Relaxed structures: Fm-3m Au(111) on P63/mcm Sc5Si3(0001)

7 cells of Au(111) on 1 of Sc5Si3(0001), with [2-31] along [11-20]; the film is strained by +2.5% and +2.5% in the plane and −3.2% along its normal. The learned potential PET-MAD placed the film on the substrate, for up to three pairs of terminations. DFT then relaxed up to 6 Å on each side of the interface, with the rest of the substrate held and the rest of the film rigid, and the same atoms of each slab alone.

The interface (35 Au, 20 Sc and 12 Si atoms), relaxed in r2SCAN+rVV10:
67
Lattice="7.8823 0 0 -3.9411 6.8263 0 0 0 34.56" pbc="T T F"
Si 4.904 0.001 6.91
Sc -1.033 1.789 6.867
Si 1.49 2.575 6.898
Si 5.429 4.247 6.903
Sc 2.909 5.043 6.876
Sc -1.879 6.825 6.864
Sc 3.938 2.278 8.057
Sc 0 4.548 8.056
Si 3.091 0.001 9.613
Sc 5.941 0.003 9.642
Sc 0.972 1.684 9.639
Si -1.547 2.678 9.616
Si 2.395 4.15 9.623
Sc -2.971 5.147 9.642
Sc 3.94 2.275 11.058
Sc -0.003 4.552 11.057
Sc 1.909 0.001 12.521
Si 4.764 0.002 12.539
Sc 6.925 1.655 12.521
Si 1.557 2.702 12.541
Si -2.384 4.128 12.543
Sc 2.985 5.172 12.522
Sc 3.937 2.275 13.959
Sc -0.001 4.554 13.955
Si 6.284 2.765 15.242
Si 2.343 4.066 15.243
Si 3.187 0.001 15.25
Sc 5.93 0.001 15.387
Sc 0.97 1.689 15.389
Sc -2.967 5.141 15.387
Sc -0.003 4.553 17.032
Sc 3.936 2.277 17.057
Au 2.179 0.025 17.493
Au 6.766 1.882 17.484
Au 2.867 4.925 17.486
Au 1.491 2.613 18.433
Au -2.435 4.229 18.431
Au 0.935 6.823 18.429
Au 7.874 0.002 19.015
Au -0.004 4.559 20
Au 3.225 0.769 20.587
Au 5.592 2.438 20.607
Au 2.957 3.652 20.611
Au 0.492 1.858 20.892
Au -2.596 5.466 20.891
Au 2.074 6.357 20.894
Au 1.678 0.328 23.062
Au 6.745 1.304 23.062
Au 3.93 2.279 23.062
Au 1.115 3.254 23.062
Au -1.7 4.229 23.062
Au 3.367 5.204 23.062
Au 0.552 6.179 23.062
Au 7.868 0.006 25.35
Au 5.053 0.981 25.35
Au 2.238 1.956 25.35
Au -0.577 2.932 25.35
Au 4.49 3.907 25.35
Au 1.675 4.882 25.35
Au -1.14 5.857 25.35
Au 3.365 0.657 27.687
Au 0.55 1.632 27.687
Au 5.617 2.608 27.687
Au 2.802 3.583 27.687
Au -0.013 4.558 27.687
Au -2.828 5.533 27.687
Au 2.239 6.508 27.687

The slab of P63/mcm Sc5Si3(0001) alone (20 Sc and 12 Si atoms), relaxed in r2SCAN+rVV10:
32
Lattice="7.8823 0 0 -3.9411 6.8263 0 0 0 23.04" pbc="T T F"
Sc -1.033 1.789 6.539
Sc 2.909 5.043 6.548
Sc -1.879 6.825 6.536
Si 4.904 0.001 6.582
Si 1.49 2.575 6.57
Si 5.429 4.247 6.575
Sc 3.938 2.278 7.729
Sc 0 4.548 7.728
Si 3.091 0.001 9.286
Sc 5.941 0.003 9.314
Sc 0.972 1.684 9.311
Si -1.547 2.678 9.288
Si 2.395 4.15 9.295
Sc -2.971 5.147 9.314
Sc 3.94 2.275 10.73
Sc -0.003 4.552 10.729
Sc 1.922 0.001 12.155
Si 4.782 0.001 12.203
Sc -0.963 1.667 12.155
Si 1.548 2.685 12.203
Si -2.393 4.143 12.203
Sc 2.978 5.16 12.154
Sc 3.94 2.276 13.676
Sc -0.001 4.551 13.676
Sc 5.883 0.001 14.902
Sc 0.998 1.732 14.903
Sc -2.943 5.097 14.902
Si 3.108 0.001 15.248
Si -1.556 2.694 15.248
Si 2.386 4.135 15.247
Sc 3.939 2.276 16.542
Sc 0 4.551 16.542

The strained slab of Fm-3m Au(111) alone (35 Au atoms), relaxed in r2SCAN+rVV10:
35
Lattice="7.8823 0 0 -3.9411 6.8263 0 0 0 22.4" pbc="T T F"
Au -0.011 0.018 6.62
Au 5.056 0.994 6.62
Au 2.241 1.969 6.62
Au -0.574 2.944 6.62
Au 4.493 3.919 6.62
Au 1.678 4.894 6.62
Au -1.137 5.87 6.62
Au 3.364 0.664 8.923
Au 0.549 1.639 8.923
Au 5.616 2.614 8.923
Au 2.801 3.589 8.923
Au -0.014 4.564 8.923
Au -2.829 5.54 8.923
Au 2.238 6.515 8.923
Au 1.672 0.333 11.198
Au 6.74 1.308 11.198
Au 3.925 2.283 11.198
Au 1.109 3.259 11.198
Au -1.706 4.234 11.198
Au 3.362 5.209 11.198
Au 0.546 6.184 11.198
Au 7.863 0.011 13.486
Au 5.047 0.986 13.486
Au 2.232 1.961 13.486
Au -0.583 2.936 13.486
Au 4.484 3.912 13.486
Au 1.669 4.887 13.486
Au -1.146 5.862 13.486
Au 3.359 0.662 15.823
Au 0.544 1.637 15.823
Au 5.611 2.612 15.823
Au 2.796 3.587 15.823
Au -0.019 4.563 15.823
Au -2.834 5.538 15.823
Au 2.233 6.513 15.823

The interface (35 Au, 20 Sc and 12 Si atoms), relaxed in r2SCAN+rVV10:
67
Lattice="7.8823 0 0 -3.9411 6.8263 0 0 0 35.84" pbc="T T F"
Sc 0 4.556 7.035
Si 1.466 2.714 8.366
Si -2.318 4.199 8.375
Si 0.86 6.736 8.37
Sc 1.969 0.031 8.56
Sc 6.871 1.692 8.57
Sc 2.985 5.104 8.568
Sc 3.939 2.276 9.677
Sc 0.004 4.551 9.883
Si 3.086 0.025 11.263
Sc 0.965 1.678 11.294
Si 6.32 2.661 11.264
Si 2.422 4.143 11.267
Sc -2.97 5.156 11.293
Sc 2.009 6.824 11.294
Sc 3.941 2.275 12.704
Sc 0 4.551 12.704
Sc 1.918 0 14.174
Si 4.777 0.004 14.176
Sc -0.96 1.662 14.173
Si 1.556 2.688 14.172
Si 5.494 4.131 14.184
Sc 2.984 5.164 14.167
Sc 0.011 4.557 15.504
Sc 3.928 2.273 15.656
Si 3.118 0.049 17.037
Sc 0.951 1.737 17
Si 6.277 2.663 16.993
Si 2.418 4.098 17.037
Sc -2.917 5.13 16.997
Sc 1.961 6.79 16.987
Au -0.057 4.501 18.116
Sc 3.952 2.266 18.728
Au 1.732 0.143 19.213
Au 6.878 1.495 19.221
Au 3.167 5.298 19.185
Au 1.49 2.906 19.75
Au 0.715 6.601 19.701
Au -2.235 4.163 19.762
Au 3.835 2.402 21.686
Au 6.12 0.585 21.866
Au 1.111 1.234 21.868
Au -0.95 3.252 21.899
Au 1.584 4.565 21.873
Au 4.278 5.292 21.869
Au -0.811 6.144 21.88
Au 7.804 0.107 24.173
Au 2.736 1.082 24.173
Au 5.551 2.057 24.173
Au 0.484 3.032 24.173
Au 3.299 4.008 24.173
Au -1.768 4.983 24.173
Au 1.047 5.958 24.173
Au 4.426 0.753 26.461
Au -0.641 1.728 26.461
Au 2.174 2.703 26.461
Au 4.989 3.678 26.461
Au -0.078 4.654 26.461
Au 2.737 5.629 26.461
Au -2.33 6.604 26.461
Au 6.117 0.428 28.798
Au 1.049 1.403 28.798
Au 3.865 2.378 28.798
Au -1.203 3.353 28.798
Au 1.612 4.329 28.798
Au 4.428 5.304 28.798
Au -0.64 6.279 28.798

The slab of P63/mcm Sc5Si3(0001) alone (20 Sc and 12 Si atoms), relaxed in r2SCAN+rVV10:
32
Lattice="7.8823 0 0 -3.9411 6.8263 0 0 0 25.6" pbc="T T F"
Sc 0 4.556 7.125
Si 1.466 2.714 8.456
Si -2.318 4.199 8.466
Si 0.86 6.736 8.461
Sc 1.969 0.031 8.65
Sc 6.871 1.692 8.661
Sc 2.985 5.104 8.658
Sc 3.939 2.276 9.767
Sc 0.004 4.551 9.973
Si 3.086 0.025 11.353
Sc 0.965 1.678 11.384
Si 6.32 2.661 11.354
Si 2.422 4.143 11.357
Sc -2.97 5.156 11.383
Sc 2.009 6.824 11.385
Sc 3.941 2.275 12.794
Sc 0 4.551 12.794
Sc 1.933 0.007 14.224
Sc 6.912 1.671 14.227
Sc 2.981 5.149 14.224
Si 1.531 2.696 14.258
Si -2.371 4.154 14.258
Si 0.843 6.803 14.256
Sc 3.941 2.274 15.645
Sc 0.001 4.553 15.826
Sc 0.978 1.749 16.948
Sc -2.916 5.107 16.947
Sc 1.94 6.799 16.946
Si 3.075 0.079 17.181
Si 6.278 2.623 17.176
Si 2.473 4.124 17.178
Sc 3.944 2.277 18.498

The interface (35 Au, 20 Sc and 12 Si atoms), relaxed in r2SCAN+rVV10:
67
Lattice="7.8823 0 0 -3.9411 6.8263 0 0 0 34.56" pbc="T T F"
Sc 3.944 2.278 6.615
Sc 0.005 4.558 6.614
Si -2.357 4.091 7.949
Si 4.728 0.003 7.952
Si 1.582 2.735 7.951
Sc 1.932 0 8.215
Sc -0.962 1.673 8.221
Sc 2.978 5.154 8.219
Sc 3.943 2.276 9.483
Sc 0.002 4.551 9.483
Si 3.09 0.001 10.931
Si -1.543 2.675 10.93
Si 2.399 4.151 10.932
Sc 5.959 0.001 10.984
Sc 0.966 1.67 10.982
Sc -2.976 5.16 10.982
Sc 3.943 2.279 12.38
Sc 0.003 4.551 12.421
Sc 1.933 0.005 13.836
Sc -0.963 1.672 13.836
Si -2.378 4.137 13.846
Sc 2.982 5.158 13.838
Si 0.833 6.824 13.843
Si 1.556 2.701 13.851
Sc 3.945 2.275 15.253
Sc 0 4.557 15.464
Sc 0.975 1.703 16.538
Sc -2.956 5.134 16.537
Sc 1.982 6.824 16.542
Si 6.301 2.675 16.647
Si 2.42 4.124 16.636
Si 3.104 0.038 16.65
Au 3.947 2.272 18.036
Au 3.232 5.335 18.744
Au 1.639 0.14 18.751
Au 6.943 1.363 18.753
Au 1.234 3.333 18.826
Au -1.656 4.105 18.823
Au 0.435 6.211 18.825
Au 5.076 1.073 20.983
Au 2.336 1.912 20.993
Au 4.435 3.86 20.982
Au 0.004 0.001 21.079
Au -0.473 2.923 21.118
Au 1.666 4.96 21.117
Au -1.178 5.798 21.116
Au 3.384 0.66 23.35
Au 0.569 1.635 23.35
Au 5.636 2.611 23.35
Au 2.821 3.586 23.35
Au 0.006 4.561 23.35
Au -2.809 5.536 23.35
Au 2.258 6.511 23.35
Au 1.692 0.338 25.638
Au 6.759 1.313 25.638
Au 3.944 2.288 25.638
Au 1.129 3.263 25.638
Au -1.686 4.239 25.638
Au 3.381 5.214 25.638
Au 0.566 6.189 25.638
Au 0.004 0.014 27.976
Au 5.071 0.989 27.976
Au 2.256 1.964 27.976
Au -0.559 2.939 27.976
Au 4.508 3.915 27.976
Au 1.693 4.89 27.976
Au -1.122 5.865 27.976

The slab of P63/mcm Sc5Si3(0001) alone (20 Sc and 12 Si atoms), relaxed in r2SCAN+rVV10:
32
Lattice="7.8823 0 0 -3.9411 6.8263 0 0 0 23.04" pbc="T T F"
Sc 3.944 2.278 6.537
Sc 0.005 4.558 6.536
Si 4.728 0.003 7.874
Si 1.582 2.735 7.873
Si -2.357 4.091 7.872
Sc 1.932 0 8.137
Sc -0.962 1.673 8.143
Sc 2.978 5.154 8.141
Sc 3.943 2.276 9.406
Sc 0.002 4.551 9.405
Si 3.09 0.001 10.853
Sc 5.959 0.001 10.906
Sc 0.966 1.67 10.904
Si -1.543 2.675 10.852
Si 2.399 4.151 10.854
Sc -2.976 5.16 10.904
Sc 3.943 2.277 12.324
Sc 0.001 4.552 12.324
Sc 1.922 0.001 13.774
Si 4.765 0.001 13.769
Sc -0.958 1.664 13.774
Si 1.562 2.702 13.769
Si -2.379 4.126 13.771
Sc 2.983 5.164 13.774
Sc 3.942 2.275 15.361
Sc 0.002 4.552 15.361
Si 3.008 0.001 16.534
Sc 5.847 0.001 16.523
Sc 1.02 1.765 16.524
Si -1.502 2.605 16.531
Si 2.44 4.223 16.531
Sc -2.921 5.063 16.524
